Relaxed surfaces of Al9Sc7O24 (Cm)

Miller indices refer to the conventional cell with roughly a = 10.4 Å, b = 14.4 Å, c = 4.9 Å, beta = 90.0°. A slab's termination, or an adsorbate's site, needn't be the most stable one. Unless it was free, the lattice is the bulk crystal's, which may come from another functional.

A (100) slab (18 Al, 48 O and 14 Sc atoms), relaxed in r2SCAN with the first 32 atoms held:
80
Lattice="4.9248 0 0 0 14.4125 0 0 0 24.7079" pbc="T T F"
Sc 0.186 0 10.681
O 1.953 3.578 10.834
O 1.953 10.835 10.834
Al 0.042 7.206 10.878
Al 2.541 5.395 11.028
Al 2.541 9.017 11.028
Al 2.54 1.786 11.057
Al 2.54 12.626 11.057
O 3.141 0 11.311
O 3.212 7.206 11.286
Sc 4.899 3.544 11.406
Sc 4.899 10.868 11.406
O 0.929 5.925 11.933
O 0.929 8.487 11.933
O 1.006 1.345 12.075
O 1.006 13.067 12.075
O 3.501 2.208 12.646
O 3.408 4.971 12.633
O 3.408 9.441 12.633
O 3.501 12.205 12.646
Sc 2.449 0 13.321
Sc 2.383 7.206 13.275
O 0.635 3.643 13.402
O 0.635 10.769 13.402
Al 0.01 5.413 13.62
Al 0.01 8.999 13.62
Al 0.081 1.805 13.711
Al 0.081 12.607 13.711
O 4.349 7.206 13.842
Sc 2.613 3.574 14.006
Sc 2.613 10.838 14.006
O 4.476 0 14.162
O 3.393 1.991 7.623
O 3.652 5.381 7.553
O 3.652 9.031 7.553
O 3.393 12.422 7.623
Sc 2.724 0 8.176
O 0.707 3.572 8.187
Sc 2.919 7.206 8.167
O 0.707 10.841 8.187
O 4.695 0 8.477
Al 0.038 1.905 8.551
Sc 2.675 3.679 8.598
Sc 2.675 10.734 8.598
Al 0.038 12.507 8.551
Al 0.129 5.277 8.659
Al 0.129 9.136 8.659
O 4.695 7.206 9.095
O 1.761 5.737 9.305
O 1.761 8.675 9.305
O 1.6 1.327 9.46
O 1.6 13.085 9.46
O 4.109 2.139 10.126
O 4.08 4.856 10.104
O 4.08 9.556 10.104
O 4.109 12.274 10.126
O 1.695 1.508 14.511
O 1.695 12.904 14.511
O 1.533 5.818 14.573
O 1.533 8.594 14.573
O 3.98 2.333 15.252
O 3.939 4.984 15.264
O 3.939 9.429 15.264
O 3.98 12.079 15.252
Al 2.373 1.654 16.134
Sc 0.013 7.206 16.059
Al 2.373 12.759 16.134
Al 4.861 0 16.234
Al 2.352 5.514 16.15
Al 2.352 8.898 16.15
O 2.109 3.569 16.269
O 2.109 10.844 16.269
Sc 0.123 3.618 16.492
O 2.983 7.206 16.54
Sc 0.123 10.794 16.492
O 3.116 0 16.566
O 0.762 1.449 16.942
O 0.762 12.963 16.942
O 0.789 5.566 17.075
O 0.789 8.846 17.075

A (130) slab (27 Al, 72 O and 21 Sc atoms), relaxed in r2SCAN with the first 42 atoms held:
120
Lattice="4.9248 0 0 0.2537 17.1386 0 0 0 27.7813" pbc="T T F"
O 4.098 7.668 11.614
Sc 0.27 12.776 11.809
O 0.635 4.107 11.899
Sc 2.613 3.529 12.091
O 1.752 8.622 12.135
O 3.225 12.205 12.073
Al 2.541 6.997 12.491
O 1.691 14.456 12.504
Al 5.104 15.566 12.492
O 3.577 16.647 12.478
O 3.408 5.362 12.781
Sc 2.534 10.38 12.919
O 1.868 1.727 12.986
Sc 4.815 1.222 13.257
O 4.561 9.618 13.272
O 0.929 6.398 13.352
O 4.153 14.287 13.535
Al 4.935 4.652 13.597
O 1.09 12.077 13.615
Al 2.625 13.185 13.588
O 3.984 3.03 13.899
O 0.804 16.508 14.006
Al 4.967 7.894 14.071
O 3.212 7.524 14.243
Sc 2.782 15.989 14.323
O 1.522 3.926 14.437
O 3.585 11.921 14.638
Al 2.456 2.278 14.705
Al 0.166 10.786 14.721
O 1.752 9.842 14.767
O 3.416 0.659 14.991
Sc 2.383 5.719 15.079
O 2.037 14.141 15.119
O 4.349 5.205 15.317
Sc 4.984 13.608 15.33
O 0.921 1.54 15.533
O 0.929 7.476 15.677
Al 2.541 8.52 15.777
O 4.098 9.623 15.832
Al 5.175 17.001 15.803
O 4.183 15.401 15.973
Sc 0.101 3.37 16.168
O 0.935 6.7 7.308
O 2.312 0.8 7.437
O 0.669 13.65 7.523
Sc 4.921 5.045 7.634
O 3.063 4.31 7.732
Sc 2.373 13.074 7.977
O 3.82 9.09 8.119
Al 4.96 7.806 8.268
Al 2.515 16.475 8.317
O 3.309 14.897 8.407
Sc 2.69 2.325 8.519
O 1.923 11.203 8.633
O 4.606 1.877 8.967
O 3.933 6.499 9.038
Sc 4.974 10.647 9.003
O 0.911 16.053 8.979
Al 4.941 14.263 9.076
O 0.943 4.399 9.233
Al 2.558 5.244 9.296
O 4.074 12.452 9.431
O 0.838 8.69 9.615
Al 4.797 0.303 9.906
Sc 2.773 8.35 9.94
O 3.303 17.004 9.913
O 1.652 13.397 10.034
O 3.56 4.198 10.339
Al 2.604 11.712 10.334
O 1.742 2.152 10.414
Al 0.132 3.029 10.375
O 1.935 6.407 10.633
O 3.616 10.073 10.646
Sc 2.529 15.141 10.792
O 4.49 14.638 10.898
Sc 4.895 5.857 11.037
O 1.068 10.934 11.122
O 4.068 1.83 11.432
O 1.098 16.89 11.376
Al 2.429 0.791 11.494
Al 0.175 9.274 11.522
O 0.732 11.823 16.263
O 3.086 2.867 16.409
O 1.849 16.366 16.425
Sc 2.711 11.286 16.551
O 1.532 5.108 16.773
O 3.426 7.221 16.836
Al 4.97 6.194 16.852
Al 2.655 14.758 16.887
O 3.543 13.064 17.139
Sc 2.29 1.005 17.249
O 1.927 9.436 17.312
O 4.256 0.552 17.539
Sc 4.871 9.001 17.606
Al 2.425 3.919 17.828
O 1.084 2.757 17.891
O 4.04 4.858 17.89
O 1.118 14.068 17.859
Al 5.058 12.294 18.115
O 0.748 7.111 18.315
O 4.008 10.751 18.273
O 3.42 15.168 18.485
Sc 2.766 6.498 18.8
O 1.69 11.569 18.833
Al 2.416 9.863 19.052
O 1.646 0.456 19.152
Al 4.836 0.926 19.215
O 3.564 8.433 19.267
Sc 2.582 13.337 19.33
Al 5.089 14.91 19.313
O 1.976 4.726 19.402
Sc 4.96 4.215 19.672
O 4.522 13.202 19.699
Al 2.777 16.241 19.766
O 4.238 2.431 19.868
Al 5.023 7.684 19.956
O 1.161 9.042 20.029
O 4.477 16.573 20.125
O 1.705 14.947 20.32
O 4.308 6.141 20.365
